Relaxed point defects in LiSiAlC2 (P21/c)

Each is one defect in a periodic cell, named by the atoms that it adds and removes. Nearby atoms may have rearranged, and its site needn't be the most stable one. Unless it was free, the lattice is the bulk crystal's, which may come from another functional.

Li in place of one C atom (Al16C31Li17Si16, charge +1), loosely relaxed in r2SCAN:
80
Lattice="-5.7998 -6.5648 5.5903 5.7998 -6.5648 -5.5903 5.8211 -6.5648 5.652" pbc="T T T"
Si 3.796 -7.427 -3.286
C 4.11 -5.819 -2.416
Al 7.787 -9.068 -2.288
C 4.16 -8.968 -2.288
Li 5.795 -10.678 -1.389
Li 5.821 -7.42 -1.426
C 1.639 -5.699 -0.553
C 7.54 -12.23 -0.516
Al 3.867 -5.782 -0.468
Al 3.858 -12.364 -0.413
Al 9.733 -12.289 -0.44
C 1.683 -12.238 -0.436
C 1.738 -9.106 -0.361
Si 3.779 -9.012 -0.449
C 1.654 -2.544 -0.379
C 7.533 -9.114 -0.348
C 4.113 -10.605 0.43
Si 2.093 -10.675 0.533
Si 7.894 -10.704 0.491
C 4.189 -7.465 0.504
Al 1.971 -7.369 0.467
Si 2.041 -4.162 0.457
Li 5.763 -9.092 1.268
Li 5.943 -12.413 1.402
Li -0.008 -2.552 1.422
Li -0.014 -12.234 1.465
Li 0.048 -9.023 1.454
Li 0.035 -5.809 1.49
C 7.591 -13.942 2.345
C 7.484 -10.772 2.319
Al -1.965 -10.607 2.344
Si 3.817 -7.394 2.317
C 1.654 -4.178 2.28
Al -2.033 -4.083 2.288
Si 3.761 -13.968 2.368
C 1.749 -13.885 2.441
C 1.711 -10.696 2.406
Al 3.924 -10.643 2.376
Si -2.071 -7.419 2.365
C 1.782 -7.286 2.405
C -1.702 -5.805 3.205
C 4.159 -5.799 3.197
C 4.121 -12.38 3.263
Si 2.099 -12.295 3.307
Si 7.897 -12.329 3.264
Al 7.635 -9.075 3.318
C 4.325 -8.917 3.285
Si 2.142 -5.686 3.251
Al 7.815 -15.62 3.362
C 4.179 -15.506 3.362
Al 2.075 -8.952 3.424
C -1.616 -8.935 3.364
Li 0.048 -7.02 3.901
Li 0.043 -11.11 4.042
Li 5.817 -7.273 4.085
Li 5.86 -10.862 4.247
Li 5.916 -17.179 4.35
Li 5.714 -13.855 4.29
C 1.626 -12.304 5.12
Si -2.177 -8.989 5.149
Si 4.005 -8.905 5.101
Si 3.788 -15.545 5.201
Al 3.762 -12.288 5.213
Li 0.045 -9.095 5.191
Al 2.081 -7.439 5.928
C -1.742 -10.594 5.965
C 3.902 -10.484 5.983
C 4.145 -17.136 6.056
Al 1.943 -13.954 6.134
Si 1.792 -10.678 6.139
C -1.566 -7.51 6.138
Al -3.976 -7.367 6.104
C 4.308 -7.414 6.145
C 4.154 -13.992 6.187
Li 0.07 -12.387 7.181
Li 0.038 -8.865 7.459
Al -1.871 -10.622 7.913
C 1.638 -10.778 8.032
C 1.726 -13.882 8.085
Si 2.081 -12.292 8.974

Li in place of one C atom (Al16C31Li17Si16, charge +3), loosely relaxed in r2SCAN:
80
Lattice="-5.7998 -6.5648 5.5903 5.7998 -6.5648 -5.5903 5.8211 -6.5648 5.652" pbc="T T T"
Si 3.769 -7.423 -3.247
C 4.096 -5.818 -2.405
Al 7.788 -9.067 -2.279
C 4.187 -8.943 -2.259
Li 5.786 -7.46 -1.443
Li 5.84 -10.649 -1.263
C 1.655 -12.217 -0.511
C 7.484 -12.239 -0.494
C 1.644 -5.693 -0.519
Al 3.862 -12.351 -0.435
Al 9.685 -12.305 -0.439
C 1.719 -9.1 -0.378
Si 3.77 -9 -0.425
Al 3.841 -5.778 -0.449
C 1.627 -2.539 -0.378
C 7.514 -9.097 -0.346
C 4.111 -10.601 0.422
Si 2.077 -10.679 0.488
Si 7.866 -10.697 0.517
C 4.164 -7.46 0.544
Al 1.945 -7.378 0.495
Si 2.025 -4.152 0.471
Li 5.794 -9.037 1.238
Li -0.024 -9.042 1.373
Li 5.865 -12.351 1.482
Li 0.015 -12.21 1.455
Li 0.045 -5.806 1.516
Li 0.114 -2.466 1.532
C 7.447 -10.758 2.341
C 1.678 -10.747 2.34
Al -1.989 -10.615 2.345
C 1.652 -4.179 2.294
Al -1.889 -4.062 2.337
Si 3.752 -13.984 2.357
C 1.725 -13.89 2.425
C 7.553 -13.924 2.422
Al 3.914 -10.654 2.356
Si -2.074 -7.416 2.35
Si 3.774 -7.384 2.356
C 1.734 -7.314 2.458
C 4.134 -12.392 3.221
C -1.706 -5.806 3.195
C 4.136 -5.8 3.213
Si 2.128 -12.301 3.268
Si 7.878 -12.307 3.297
Al 2.012 -9.052 3.329
Al 7.665 -9.046 3.314
Si 2.099 -5.692 3.276
Al 7.849 -15.625 3.357
C 4.17 -15.513 3.361
C -1.654 -8.938 3.353
C 4.136 -8.943 3.363
Li 0.017 -11.188 3.927
Li -0.011 -7.087 3.949
Li 5.873 -7.132 4.02
Li 5.809 -13.977 4.246
Li 5.949 -10.863 4.223
Li 5.852 -17.172 4.376
C 1.681 -12.2 5.088
Si -2.191 -8.988 5.141
Si 3.769 -15.562 5.196
Al 3.915 -12.355 5.16
Li -0.005 -9.274 5.239
Si 4.19 -8.98 5.161
C -1.714 -10.577 5.97
C 4.092 -10.566 6.012
C 4.109 -17.156 6.058
Al 1.955 -13.911 6.113
Si 2.132 -10.713 6.097
C -1.612 -7.505 6.124
C 4.142 -7.472 6.143
Al 2.016 -7.374 6.057
Al -3.929 -7.342 6.07
C 4.156 -14.023 6.177
Li 0.052 -12.269 7.068
Li 0.016 -8.823 7.52
C 1.709 -10.701 7.899
Al -1.905 -10.629 7.921
C 1.711 -13.856 8.053
Si 2.096 -12.255 8.898

Li in place of one C atom (Al16C31Li17Si16, charge -1), loosely relaxed in r2SCAN:
80
Lattice="-5.7998 -6.5648 5.5903 5.7998 -6.5648 -5.5903 5.8211 -6.5648 5.652" pbc="T T T"
Si 3.911 -7.395 -3.346
C 4.156 -5.785 -2.413
Al 7.778 -9.06 -2.299
C 4.218 -8.959 -2.285
Li 5.817 -7.406 -1.458
Li 5.788 -10.732 -1.322
C 1.659 -5.691 -0.579
C 7.585 -12.297 -0.483
Al 3.902 -5.754 -0.47
Al 3.822 -12.439 -0.361
Al 9.728 -12.399 -0.385
C 1.714 -12.265 -0.426
C 1.763 -9.099 -0.382
Si 3.815 -9.014 -0.448
C 7.542 -9.118 -0.349
C 1.664 -2.521 -0.344
C 4.131 -10.615 0.429
Al 2.003 -7.352 0.431
Si 2.118 -10.689 0.496
Si 7.903 -10.733 0.486
C 4.198 -7.459 0.505
Si 2.057 -4.16 0.454
Li 5.812 -9.082 1.311
Li 0.058 -9 1.347
Li 5.946 -12.428 1.387
Li -0.084 -11.946 1.415
Li -0.073 -2.798 1.413
Li 0.068 -5.833 1.531
Si 3.757 -13.968 2.324
C 7.711 -13.929 2.287
C 7.489 -10.762 2.315
C 1.696 -10.718 2.327
Al -2.001 -10.581 2.346
Si 3.761 -7.412 2.328
C 1.771 -7.264 2.346
C 1.66 -4.188 2.293
Al -2.002 -4.111 2.342
C 1.814 -13.885 2.429
Al 3.894 -10.604 2.393
Si -2.095 -7.408 2.353
Si 7.926 -12.327 3.239
C -1.697 -5.834 3.235
C 4.147 -5.818 3.22
Al 7.887 -15.588 3.343
C 4.127 -12.369 3.253
Si 2.123 -12.284 3.281
Al 7.697 -9.052 3.339
Si 2.131 -5.712 3.271
C 4.188 -15.511 3.362
C -1.743 -8.918 3.364
Al 1.895 -8.95 3.417
C 4.232 -8.906 3.351
Li 0.097 -11.078 3.882
Li 5.733 -7.316 3.889
Li -0.041 -7.222 3.944
Li 5.917 -17.168 4.313
Li 5.688 -13.835 4.295
Li 5.825 -10.733 4.286
C 1.65 -12.195 5.119
Si 3.772 -15.556 5.189
Al 3.794 -12.244 5.209
Si -2.212 -8.903 5.213
Si 3.934 -8.765 5.238
Li -0.034 -9.328 5.263
Al 1.796 -7.714 5.827
C -1.755 -10.568 5.985
C 4.017 -10.48 6.038
C 4.152 -17.149 6.054
Al 1.939 -13.909 6.105
Al -4.641 -7.356 6.148
C 4.131 -13.99 6.172
Si 1.936 -10.545 6.207
C -1.372 -7.531 6.16
C 4.861 -7.37 6.225
Li 0.101 -12.303 7.152
Li 0.05 -8.89 7.499
Al -1.898 -10.636 7.938
C 1.689 -13.866 8.061
C 1.685 -10.771 8.075
Si 2.082 -12.306 8.996

Li in place of one C atom (Al16C31Li17Si16, charge -3), relaxed in r2SCAN:
80
Lattice="-5.7998 -6.5648 5.5903 5.7998 -6.5648 -5.5903 5.8211 -6.5648 5.652" pbc="T T T"
Si 3.746 -7.394 -3.254
C 4.115 -5.813 -2.383
Al 7.702 -9.06 -2.309
C 4.106 -8.955 -2.273
Li 5.78 -7.345 -1.422
Li 5.828 -10.705 -1.286
C 1.667 -12.297 -0.481
C 7.506 -12.157 -0.504
C 1.638 -5.642 -0.5
Al 3.863 -12.379 -0.439
Al 9.708 -12.321 -0.432
C 1.72 -9.121 -0.359
C 7.531 -9.104 -0.358
Si 3.76 -9.008 -0.429
Al 3.834 -5.742 -0.436
C 1.287 -2.547 -0.395
C 4.113 -10.615 0.405
Si 2.024 -3.999 0.401
Si 2.063 -10.748 0.458
Si 7.89 -10.676 0.504
C 4.154 -7.461 0.527
Al 1.939 -7.344 0.46
Li -0.057 -9.067 1.249
Li -0.178 -2.482 1.163
Li 0.136 -12.443 1.432
Li 0.093 -5.628 1.407
Li 5.881 -9.024 1.519
Li 5.801 -12.276 1.556
C 1.681 -10.803 2.259
C 7.499 -10.736 2.329
Al -1.934 -10.64 2.322
Si -2.043 -7.429 2.327
C 1.666 -4.156 2.28
Al -2.003 -4.109 2.323
Si 3.721 -13.973 2.361
C 1.707 -13.902 2.412
Al 3.848 -10.635 2.354
Si 3.753 -7.417 2.359
C 1.747 -7.261 2.382
C 7.496 -13.852 2.511
C 4.09 -12.379 3.234
Al 1.925 -9.065 3.231
C -1.673 -5.841 3.201
C 4.113 -5.794 3.202
Al 7.78 -15.628 3.345
C 4.174 -15.502 3.337
Si 2.075 -12.327 3.274
Si 7.844 -12.253 3.343
C -1.714 -8.951 3.293
C 4.158 -8.945 3.332
Si 2.105 -5.67 3.254
Al 7.835 -9.062 3.461
Li 0.144 -7.166 3.908
Li 0.175 -10.965 4.128
Li 5.762 -13.847 4.159
Li 5.873 -17.274 4.252
Li 5.695 -10.478 4.422
Li 5.722 -7.668 4.354
C 1.669 -12.343 5.099
Si -1.155 -8.993 5.127
Si 3.77 -15.556 5.151
Al 3.816 -12.318 5.185
Li 1.127 -9.052 5.227
Si 3.516 -8.988 5.175
C 4.139 -17.14 6.023
C -1.818 -10.55 5.956
C 4.05 -10.581 6.041
Al -3.802 -7.513 6.025
Al 1.962 -13.96 6.116
C 4.167 -14.024 6.145
Si 1.94 -10.737 6.137
Al 1.962 -7.275 6.121
C -1.718 -7.47 6.155
C 4.167 -7.434 6.172
Li 0.036 -12.404 7.224
Li 0.057 -8.739 7.317
Al -1.938 -10.608 7.889
C 1.661 -10.818 8.032
C 1.726 -13.916 8.052
Si 2.054 -12.353 8.956

Li in place of one C atom (Al16C31Li17Si16, charge +2, atomic moments summing to 0.5 μB), loosely relaxed in r2SCAN:
80
Lattice="-5.7998 -6.5648 5.5903 5.7998 -6.5648 -5.5903 5.8211 -6.5648 5.652" pbc="T T T"
Si 3.764 -7.431 -3.27
C 4.103 -5.825 -2.419
Al 7.798 -9.063 -2.281
C 4.173 -8.955 -2.273
Li 5.802 -7.448 -1.435
Li 5.832 -10.661 -1.312
C 1.666 -12.231 -0.471
C 7.508 -12.21 -0.514
Al 3.855 -5.782 -0.463
C 1.65 -5.689 -0.543
Al 3.866 -12.354 -0.421
Al 9.692 -12.301 -0.446
C 1.727 -9.104 -0.372
Si 3.773 -9.003 -0.434
C 1.655 -2.537 -0.383
C 7.525 -9.096 -0.347
C 4.11 -10.598 0.434
Si 2.078 -10.678 0.51
Si 7.881 -10.692 0.499
C 4.179 -7.463 0.529
Al 1.954 -7.368 0.47
Si 2.04 -4.15 0.455
Li 5.784 -9.071 1.244
Li -0.001 -9.025 1.399
Li 5.875 -12.346 1.461
Li 0.005 -12.213 1.46
Li 0.045 -5.801 1.496
Li 0.078 -2.516 1.514
C 7.463 -10.762 2.325
Al -1.973 -10.618 2.338
Si 3.772 -7.38 2.339
C 1.661 -4.165 2.277
Al -1.951 -4.08 2.326
Si 3.759 -13.972 2.361
C 1.734 -13.888 2.43
C 7.561 -13.932 2.381
C 1.682 -10.72 2.373
Al 3.888 -10.64 2.374
Si -2.063 -7.416 2.358
C 1.756 -7.277 2.41
C 4.129 -12.382 3.238
C -1.699 -5.812 3.208
C 4.148 -5.794 3.202
Si 2.109 -12.299 3.287
Si 7.889 -12.315 3.274
Al 7.677 -9.06 3.316
C -1.637 -8.942 3.35
Si 2.112 -5.674 3.257
Al 7.83 -15.626 3.357
C 4.178 -15.505 3.362
Al 1.994 -8.978 3.378
C 4.16 -8.926 3.351
Li 0.036 -7.068 3.941
Li 0.024 -11.151 3.983
Li 5.838 -7.21 4.045
Li 5.915 -10.883 4.219
Li 5.771 -13.925 4.251
Li 5.881 -17.178 4.36
C 1.67 -12.261 5.103
Si -2.161 -8.989 5.143
Si 3.781 -15.556 5.199
Al 3.845 -12.336 5.183
Li 0.069 -9.194 5.233
Si 4.114 -8.978 5.157
C -1.708 -10.586 5.964
C 4.032 -10.555 6.014
Al 2.001 -7.394 5.974
C 4.131 -17.153 6.054
Al 1.952 -13.932 6.128
Si 1.988 -10.709 6.124
C -1.585 -7.505 6.133
C 4.172 -7.46 6.132
Al -3.939 -7.356 6.085
C 4.166 -14.016 6.183
Li 0.049 -12.329 7.126
Li 0.019 -8.837 7.5
Al -1.885 -10.622 7.913
C 1.684 -10.745 7.974
C 1.718 -13.871 8.072
Si 2.092 -12.278 8.94

Li in place of one C atom (Al16C31Li17Si16, charge -2, atomic moments summing to 0.4 μB), loosely relaxed in r2SCAN:
80
Lattice="-5.7998 -6.5648 5.5903 5.7998 -6.5648 -5.5903 5.8211 -6.5648 5.652" pbc="T T T"
Si 3.897 -7.386 -3.343
C 4.169 -5.777 -2.403
Al 7.775 -9.069 -2.291
C 4.207 -8.959 -2.295
Li 5.82 -7.399 -1.456
Li 5.776 -10.736 -1.325
C 1.662 -5.684 -0.558
C 1.682 -12.256 -0.454
C 7.609 -12.277 -0.472
Si 3.802 -9.013 -0.459
Al 3.902 -5.75 -0.462
Al 3.792 -12.431 -0.369
Al 9.73 -12.4 -0.381
C 1.755 -9.099 -0.394
C 7.546 -9.13 -0.341
C 1.664 -2.521 -0.342
C 4.119 -10.612 0.419
Al 2.004 -7.356 0.445
Si 2.104 -10.693 0.486
Si 7.917 -10.732 0.493
C 4.189 -7.463 0.502
Si 2.057 -4.152 0.465
Li 5.803 -9.096 1.319
Li 5.935 -12.431 1.399
Li -0.078 -11.951 1.432
Li 0.079 -8.998 1.382
Li -0.078 -2.793 1.414
Li 0.068 -5.823 1.534
Si 3.732 -13.964 2.319
C 7.705 -13.893 2.323
C 7.505 -10.755 2.323
C 1.705 -10.735 2.31
Si 3.767 -7.433 2.333
C 1.663 -4.197 2.301
Al -2.017 -4.107 2.311
C 1.78 -13.9 2.428
Al -1.983 -10.572 2.36
Al 3.87 -10.604 2.389
Si -2.091 -7.405 2.359
C 1.784 -7.292 2.37
C 4.117 -12.375 3.247
C -1.702 -5.823 3.23
C 4.15 -5.823 3.217
Al 7.873 -15.585 3.319
Si 2.112 -12.307 3.278
Si 7.93 -12.311 3.264
Al 7.694 -9.047 3.343
C 4.292 -8.915 3.337
Si 2.14 -5.723 3.279
C 4.178 -15.508 3.364
C -1.744 -8.908 3.376
Al 1.883 -9 3.495
Li 0.149 -11.088 3.934
Li 5.732 -7.307 3.887
Li -0.026 -7.204 3.983
Li 5.922 -17.171 4.305
Li 5.695 -13.838 4.278
Li 5.805 -10.724 4.296
C 1.672 -12.262 5.114
Si 3.787 -15.563 5.198
Al 3.789 -12.263 5.206
Li 0.007 -9.29 5.244
Si -2.21 -8.895 5.222
Si 3.909 -8.797 5.22
Al 1.768 -7.698 5.848
C -1.753 -10.562 5.99
C 4.068 -10.505 6.025
C 4.172 -17.152 6.065
Al 1.95 -13.934 6.106
Si 1.939 -10.525 6.09
Al -4.649 -7.355 6.137
C 4.148 -14 6.181
C -1.441 -7.499 6.169
C 4.839 -7.38 6.218
Li 0.127 -12.293 7.125
Li 0.048 -8.824 7.457
Al -1.889 -10.636 7.94
C 1.685 -10.76 8.015
C 1.694 -13.865 8.056
Si 2.071 -12.289 8.966

Li in place of one Si atom (Al16C32Li17Si15, charge -3), relaxed in r2SCAN:
80
Lattice="-5.7998 -6.5648 5.5903 5.7998 -6.5648 -5.5903 5.8211 -6.5648 5.652" pbc="T T T"
Si 3.789 -7.413 -3.269
C 4.136 -5.817 -2.401
Al 7.751 -9.075 -2.32
C 4.16 -8.947 -2.278
Li 5.984 -7.237 -1.552
Li 5.842 -10.65 -1.257
C 1.663 -12.209 -0.499
C 7.488 -12.232 -0.493
Si 3.753 -8.99 -0.453
C 1.698 -5.662 -0.524
Al 3.849 -12.319 -0.436
Al 9.74 -12.343 -0.423
C 1.709 -9.054 -0.429
C 7.511 -9.117 -0.352
Al 3.925 -5.771 -0.449
C 1.718 -2.556 -0.419
C 4.095 -10.579 0.42
Si 7.896 -10.706 0.494
Si 2.024 -10.637 0.479
Al 1.953 -7.341 0.474
Si 2.069 -4.132 0.46
C 4.136 -7.468 0.551
Li 0.055 -9.044 1.316
Li 0.067 -2.407 1.341
Li 5.685 -9.169 1.387
Li -0.052 -5.727 1.385
Li 5.8 -12.324 1.625
Li 0.27 -12.318 1.652
C 1.589 -10.606 2.223
C 1.68 -14.004 2.349
C 7.516 -10.759 2.314
Al -1.863 -10.636 2.314
Si -2.071 -7.409 2.328
C 1.674 -4.212 2.289
Al -1.946 -4.07 2.321
Si 3.643 -13.906 2.401
C 7.568 -13.858 2.433
Al 3.707 -10.729 2.392
Si 3.753 -7.43 2.373
C 1.709 -7.293 2.425
C 4.311 -12.397 3.227
C -1.713 -5.812 3.196
C 4.124 -5.826 3.217
Al 7.767 -15.582 3.311
Li 1.976 -12.285 3.297
Si 7.912 -12.277 3.307
Al 7.772 -9.088 3.315
Al 1.92 -9.045 3.28
C 4.136 -8.971 3.347
C -1.648 -8.936 3.308
Si 2.07 -5.717 3.276
C 4.141 -15.505 3.354
Li 5.723 -13.851 4.105
Li 5.806 -7.463 4.141
Li -0.045 -7.354 4.118
Li 5.743 -10.852 4.243
Li 0.236 -10.811 4.215
Li 5.878 -17.162 4.322
Al 3.691 -12.346 5.087
Si -2.04 -8.991 5.137
Si 3.756 -15.55 5.173
C 1.715 -9.105 5.247
Si 3.751 -9.032 5.175
C 1.578 -12.249 5.29
C 4.122 -17.157 6.018
C -1.698 -10.585 6.008
C 4.088 -10.622 6.032
Al 1.897 -13.936 6.145
Si 2.019 -10.723 6.139
C -1.656 -7.451 6.122
C 4.174 -7.482 6.144
Al -3.849 -7.379 6.062
Al 1.973 -7.354 6.084
C 4.128 -14.023 6.157
Li -0.082 -8.939 6.947
Li 0.106 -12.297 7.097
C 1.669 -10.716 7.979
Al -1.917 -10.634 7.952
C 1.72 -13.893 8.101
Si 2.064 -12.274 8.93

Li in place of one Si atom (Al16C32Li17Si15, charge -2, atomic moments summing to 0.5 μB), relaxed in r2SCAN:
80
Lattice="-5.7998 -6.5648 5.5903 5.7998 -6.5648 -5.5903 5.8211 -6.5648 5.652" pbc="T T T"
Si 3.796 -7.412 -3.267
C 4.134 -5.817 -2.401
Al 7.754 -9.08 -2.316
C 4.16 -8.944 -2.279
Li 5.987 -7.243 -1.549
Li 5.841 -10.65 -1.267
C 1.663 -12.211 -0.501
C 7.484 -12.232 -0.494
Si 3.756 -8.988 -0.454
Al 3.932 -5.771 -0.451
C 1.678 -5.663 -0.527
Al 3.85 -12.319 -0.441
Al 9.738 -12.343 -0.42
C 1.709 -9.053 -0.429
C 7.511 -9.118 -0.352
C 1.72 -2.556 -0.416
C 4.1 -10.58 0.419
Si 7.885 -10.708 0.497
Si 2.029 -10.639 0.468
C 4.139 -7.463 0.547
Al 1.95 -7.339 0.474
Si 2.057 -4.136 0.461
Li 0.049 -9.029 1.313
Li 0.064 -2.415 1.346
Li 5.696 -9.153 1.382
Li -0.046 -5.734 1.408
Li 0.266 -12.316 1.632
Li 5.794 -12.322 1.585
C 1.6 -10.61 2.221
C 7.498 -10.758 2.317
Al -1.863 -10.638 2.316
Si -2.073 -7.409 2.333
C 1.671 -4.21 2.289
Al -1.947 -4.07 2.325
C 1.687 -14.001 2.351
Si 3.661 -13.936 2.388
C 7.549 -13.858 2.436
Al 3.729 -10.703 2.383
Si 3.753 -7.426 2.37
C 1.711 -7.295 2.424
C 4.287 -12.399 3.224
C -1.712 -5.812 3.195
C 4.123 -5.825 3.22
Al 7.764 -15.584 3.31
Li 1.964 -12.285 3.292
Si 7.893 -12.277 3.306
Al 7.767 -9.086 3.315
Al 1.923 -9.04 3.283
C 4.141 -8.965 3.349
C -1.645 -8.941 3.307
Si 2.071 -5.718 3.276
C 4.146 -15.513 3.355
Li 5.721 -13.887 4.131
Li 5.806 -7.454 4.139
Li -0.042 -7.351 4.11
Li 0.236 -10.802 4.207
Li 5.875 -17.169 4.318
Li 5.746 -10.815 4.253
Al 3.72 -12.348 5.113
Si -2.032 -8.995 5.135
Si 3.751 -15.555 5.175
C 1.715 -9.101 5.247
Si 3.75 -9.028 5.177
C 1.587 -12.247 5.285
C 4.12 -17.158 6.023
C -1.694 -10.59 6.004
C 4.09 -10.62 6.035
Al 1.899 -13.942 6.146
Si 2.014 -10.712 6.142
C -1.649 -7.453 6.119
C 4.174 -7.482 6.147
Al -3.845 -7.376 6.055
Al 1.964 -7.351 6.087
C 4.133 -14.026 6.161
Li -0.074 -8.947 6.953
Li 0.101 -12.303 7.125
Al -1.918 -10.639 7.949
C 1.665 -10.718 7.978
C 1.721 -13.892 8.098
Si 2.068 -12.274 8.929

Al in place of one C atom (Al17C31Li16Si16, charge -1), loosely relaxed in r2SCAN:
80
Lattice="-5.7998 -6.5648 5.5903 5.7998 -6.5648 -5.5903 5.8211 -6.5648 5.652" pbc="T T T"
Si 3.737 -7.396 -3.265
C 4.001 -5.813 -2.399
Al 7.809 -9.099 -2.321
C 4.162 -8.919 -2.277
Li 5.855 -7.678 -1.632
Li 5.887 -10.681 -1.28
C 1.693 -12.212 -0.505
C 7.49 -12.241 -0.497
Si 3.747 -8.978 -0.456
Al 4.334 -5.774 -0.458
C 1.46 -5.659 -0.522
Al 3.915 -12.334 -0.437
Al 9.704 -12.346 -0.446
C 7.551 -9.195 -0.377
C 1.709 -9.057 -0.394
C 1.676 -2.547 -0.399
Si 2.088 -10.653 0.419
C 4.144 -10.575 0.385
Al 1.991 -7.29 0.45
Si 2.047 -4.185 0.431
Si 7.892 -10.744 0.502
C 4.08 -7.478 0.551
Li 5.737 -9.109 1.284
Li 0.07 -8.999 1.293
Li 0.03 -2.472 1.289
Li -0.004 -12.244 1.422
Li -0.002 -5.745 1.357
Li 5.885 -12.328 1.619
C 1.702 -10.697 2.2
C 1.742 -13.951 2.347
Si 3.755 -13.994 2.346
C 7.474 -10.758 2.318
Al -1.936 -10.642 2.334
Al 3.88 -10.638 2.332
C 1.665 -4.207 2.283
C 7.497 -13.865 2.444
Si -2.019 -7.43 2.365
Si 3.742 -7.423 2.358
C 1.71 -7.314 2.415
Al -1.911 -4.058 2.354
Si 2.055 -12.283 3.103
C 4.107 -12.39 3.201
C -1.667 -5.817 3.201
C 4.133 -5.834 3.21
Al 7.749 -15.572 3.346
C 4.17 -15.536 3.332
Al 1.983 -9.054 3.275
Al 7.726 -9.093 3.33
C -1.625 -8.962 3.337
C 4.156 -8.953 3.35
Si 2.051 -5.725 3.264
Si 7.876 -12.283 3.371
Li 0.025 -7.362 4.12
Li 5.771 -13.824 4.244
Li 5.79 -7.471 4.179
Li 5.898 -17.217 4.302
Li -0.038 -10.197 4.333
Li 5.767 -10.755 4.388
Al 1.037 -12.274 5.124
Si -2.1 -8.995 5.149
Si 3.804 -15.603 5.17
Al 3.709 -12.347 5.167
C 1.739 -9.009 5.229
Si 3.757 -8.986 5.18
C 4.16 -17.189 6.04
C -1.793 -10.588 5.983
C 4.092 -10.587 6.047
Al -3.863 -7.361 6.023
C -1.631 -7.471 6.116
Al 1.962 -7.315 6.105
Al 1.997 -14.107 6.204
C 4.17 -14.061 6.172
Si 2.049 -10.563 6.208
C 4.19 -7.458 6.159
Li -0.046 -8.916 6.993
Li 0.13 -12.449 7.461
Al -1.919 -10.67 7.914
C 1.714 -10.706 8.036
C 1.774 -13.898 8.137
Si 2.138 -12.276 8.939

Al in place of one Li atom (Al17C32Li15Si16, charge +2), relaxed in r2SCAN:
80
Lattice="-5.7998 -6.5648 5.5903 5.7998 -6.5648 -5.5903 5.8211 -6.5648 5.652" pbc="T T T"
Si 3.731 -7.407 -3.219
C 4.366 -5.827 -2.461
Al 7.73 -9.017 -2.328
C 4.123 -8.947 -2.254
Li 5.773 -7.437 -1.428
Li 5.854 -10.633 -1.313
Al 3.879 -12.338 -0.451
C 1.602 -12.241 -0.464
C 7.445 -12.228 -0.47
Al 3.902 -5.778 -0.51
C 1.701 -5.666 -0.527
Al 9.657 -12.33 -0.418
C 1.683 -9.106 -0.369
C 7.525 -9.089 -0.362
Si 3.738 -8.999 -0.435
C 1.71 -2.546 -0.372
C 4.073 -10.602 0.43
Si 2.06 -10.693 0.495
Si 7.858 -10.69 0.494
C 4.145 -7.462 0.534
Al 1.957 -7.36 0.49
Si 2.089 -4.134 0.485
Li -0.052 -9.004 1.341
Li 5.807 -8.898 1.329
Li -0.028 -2.49 1.326
Li 5.876 -12.282 1.374
Li 0.021 -5.756 1.54
Al 0.088 -12.403 1.682
C 1.506 -10.823 2.289
C 7.463 -10.747 2.328
Al -1.969 -10.647 2.349
Si -2.073 -7.418 2.345
C 1.669 -4.181 2.304
Al -1.945 -4.072 2.344
Si 3.904 -13.978 2.352
C 1.513 -13.819 2.408
Al 4.019 -10.642 2.367
Si 3.741 -7.408 2.367
C 1.705 -7.322 2.433
C 7.544 -13.868 2.472
C 4.092 -12.389 3.228
C -1.746 -5.819 3.208
C 4.101 -5.822 3.24
Al 7.75 -15.632 3.339
C 4.119 -15.492 3.348
Si 2.113 -12.296 3.314
Si 7.684 -12.268 3.311
Al 1.936 -9.09 3.283
C -1.666 -8.954 3.319
C 4.127 -8.959 3.348
Al 7.739 -9.048 3.336
Si 2.055 -5.72 3.291
Li -0.012 -7.403 4.077
Li 5.787 -7.34 4.16
Li 5.786 -14.047 4.292
Li 0.062 -10.721 4.295
Li 5.847 -17.242 4.379
Li 5.854 -10.571 4.509
C 1.712 -12.221 5.122
Si -2.038 -9.022 5.135
Si 3.745 -15.553 5.189
Al 3.9 -12.331 5.197
Si 3.77 -8.988 5.191
C 1.753 -9.092 5.251
C 4.105 -17.162 6.049
C -1.682 -10.611 6.002
Al 1.962 -13.906 6.106
Si 2.093 -10.697 6.107
C 4.148 -10.581 6.053
C -1.652 -7.47 6.127
Al -3.815 -7.387 6.084
Al 1.934 -7.349 6.108
C 4.174 -14.029 6.173
C 4.211 -7.429 6.197
Li 0.027 -9.162 6.878
Li 0.024 -12.296 7.104
C 1.657 -10.745 7.926
C 1.697 -13.883 8.048
Al -1.933 -10.647 7.958
Si 2.041 -12.286 8.913
